Relaxed crystal structures

Zr3Pd4P3 (Pnma), relaxed in r2SCAN:
{"group": "Pnma", "cell": {"a": 16.459, "b": 3.833, "c": 10.025}, "sites": [["Zr", "4c", 0.0485, 0.25, 0.1169], ["Zr", "4c", 0.2395, 0.25, 0.9755], ["Zr", "4c", 0.4391, 0.25, 0.0891], ["Pd", "4c", 0.0812, 0.25, 0.8169], ["Pd", "4c", 0.1284, 0.25, 0.382], ["Pd", "4c", 0.2936, 0.25, 0.2644], ["Pd", "4c", 0.3238, 0.25, 0.6885], ["P", "4c", 0.1775, 0.25, 0.6101], ["P", "4c", 0.3858, 0.25, 0.4624], ["P", "4c", 0.4547, 0.25, 0.8194]]}

ScZrP2 (I41/amd), relaxed in r2SCAN:
{"group": "I4_1/amd", "origin": 1, "cell": {"a": 5.287, "c": 10.628}, "sites": [["Sc", "4a", 0, 0, 0], ["Zr", "4b", 0, 0, 0.5], ["P", "8e", 0, 0, 0.2488]]}

Zr3NbP8 (Pm), relaxed in r2SCAN:
{"group": "Pm", "cell": {"a": 6.463, "b": 3.51, "c": 8.664, "beta": 90.41}, "sites": [["Nb", "1a", 0.2186, 0, 0.3377], ["Zr", "1b", 0.2705, 0.5, 0.8367], ["Zr", "1b", 0.767, 0.5, 0.6634], ["Zr", "1a", 0.7183, 0, 0.1664], ["P", "1a", 0.0881, 0, 0.638], ["P", "1b", 0.3947, 0.5, 0.1511], ["P", "1b", 0.912, 0.5, 0.361], ["P", "1a", 0.5859, 0, 0.8577], ["P", "1a", 0.1078, 0, 0.0441], ["P", "1b", 0.3767, 0.5, 0.5348], ["P", "1b", 0.885, 0.5, 0.965], ["P", "1a", 0.5983, 0, 0.4595]]}

ZrAsP (Pnma), relaxed in r2SCAN:
{"group": "Pnma", "cell": {"a": 6.675, "b": 3.621, "c": 8.896}, "sites": [["Zr", "4c", 0.228, 0.25, 0.337], ["As", "4c", 0.0891, 0.25, 0.643], ["P", "4c", 0.1048, 0.25, 0.0385]]}

ZrAsP (Pnma), relaxed in r2SCAN:
{"group": "Pnma", "cell": {"a": 6.673, "b": 3.621, "c": 9.015}, "sites": [["Zr", "4c", 0.2153, 0.25, 0.3397], ["P", "4c", 0.0906, 0.25, 0.6525], ["As", "4c", 0.1208, 0.25, 0.0429]]}

ZrAsP (Pmma), relaxed in r2SCAN:
{"group": "Pmma", "cell": {"a": 5.153, "b": 5.162, "c": 8.08}, "sites": [["Zr", "2e", 0.25, 0, 0.2534], ["Zr", "2f", 0.25, 0.5, 0.7407], ["As", "2e", 0.25, 0, 0.6172], ["As", "2f", 0.25, 0.5, 0.3815], ["P", "4g", 0, 0.2634, 0]]}

ZrAsP (C2/m), relaxed in r2SCAN:
{"group": "C2/m", "cell": {"a": 9.518, "b": 3.678, "c": 7.289, "beta": 115.83}, "sites": [["Zr", "4i", 0.1836, 0, 0.2072], ["As", "4i", 0.4512, 0, 0.1373], ["P", "4i", 0.1236, 0, 0.5345]]}
